Relaxed surfaces of HgZn11S16Ga2Al2Cl4 (P-4)

Miller indices refer to the conventional cell with roughly a = 5.4 Å, c = 26.1 Å. A slab's termination, or an adsorbate's site, needn't be the most stable one. Unless it was free, the lattice is the bulk crystal's, which may come from another functional.

A (001) slab (2 Al, 4 Cl, 2 Ga, 1 Hg, 16 S and 11 Zn atoms), relaxed in r2SCAN+rVV10:
36
Lattice="5.3868 0 0 0 5.3868 0 0 0 37.64" pbc="T T F"
Cl 4.054 1.253 7.034
Cl 1.333 4.134 7.034
Al 0 0 8.044
S 1.337 1.377 9.359
S 4.049 4.01 9.359
Zn 2.693 0 10.583
Ga 0 2.693 10.581
S 4.041 1.383 12
S 1.346 4.004 12
Zn 0 0 13.293
Zn 2.693 2.693 13.367
S 1.336 1.321 14.668
S 4.051 4.066 14.668
Zn 2.693 0 16.017
Zn 0 2.693 15.995
S 3.957 1.437 17.331
S 1.43 3.949 17.331
Hg 0 0 18.82
Zn 2.693 2.693 18.82
S 1.437 1.43 20.309
S 3.949 3.957 20.309
Zn 2.693 0 21.645
Zn 0 2.693 21.623
S 4.066 1.336 22.972
S 1.321 4.051 22.972
Zn 0 0 24.347
Zn 2.693 2.693 24.273
S 1.383 1.346 25.64
S 4.004 4.041 25.64
Ga 2.693 0 27.059
Zn 0 2.693 27.057
S 4.01 1.337 28.281
S 1.377 4.049 28.281
Al 0 0 29.596
Cl 1.253 1.333 30.607
Cl 4.134 4.054 30.607

A (001) slab (4 Al, 8 Cl, 4 Ga, 2 Hg, 32 S and 22 Zn atoms), relaxed in r2SCAN+rVV10 with the first 38 atoms held:
72
Lattice="5.3868 0 0 0 5.3868 0 0 0 63.7627" pbc="T T F"
Hg 0 0 18.82
Zn 2.693 2.693 18.82
S 1.437 1.429 20.309
S 3.949 3.957 20.309
Zn 2.693 0 21.645
Zn 0 2.693 21.622
S 4.066 1.336 22.972
S 1.321 4.051 22.972
Zn 0 0 24.346
Zn 2.693 2.693 24.273
S 1.383 1.346 25.639
S 4.004 4.041 25.639
Ga 2.693 0 27.057
Zn 0 2.693 27.057
S 4.009 1.338 28.279
S 1.378 4.049 28.279
Al 0 0 29.588
Cl 1.266 1.349 30.57
Cl 4.121 4.038 30.57
Cl 4.038 1.266 33.193
Cl 1.349 4.121 33.193
Al 0 0 34.174
S 1.338 1.378 35.484
S 4.049 4.009 35.484
Zn 2.693 0 36.705
Ga 0 2.693 36.706
S 4.041 1.383 38.124
S 1.346 4.004 38.124
Zn 0 0 39.417
Zn 2.693 2.693 39.49
S 1.336 1.321 40.791
S 4.051 4.066 40.791
Zn 2.693 0 42.14
Zn 0 2.693 42.117
S 3.957 1.437 43.454
S 1.429 3.949 43.454
Hg 0 0 44.943
Zn 2.693 2.693 44.943
Cl 4.054 1.253 7.034
Cl 1.333 4.134 7.034
Al 0 0 8.044
S 1.337 1.377 9.359
S 4.049 4.01 9.359
Zn 2.693 0 10.583
Ga 0 2.693 10.581
S 4.041 1.383 12
S 1.346 4.004 12
Zn 0 0 13.293
Zn 2.693 2.693 13.367
S 1.336 1.321 14.668
S 4.051 4.066 14.668
Zn 2.693 0 16.017
Zn 0 2.693 15.995
S 3.957 1.437 17.331
S 1.43 3.949 17.331
S 1.437 1.43 46.431
S 3.949 3.957 46.431
Zn 0 2.693 47.745
Zn 2.693 0 47.768
S 4.066 1.336 49.095
S 1.321 4.051 49.095
Zn 2.693 2.693 50.396
Zn 0 0 50.469
S 1.383 1.346 51.763
S 4.004 4.041 51.763
Ga 2.693 0 53.182
Zn 0 2.693 53.18
S 4.01 1.337 54.404
S 1.377 4.049 54.404
Al 0 0 55.719
Cl 1.253 1.333 56.729
Cl 4.134 4.054 56.729
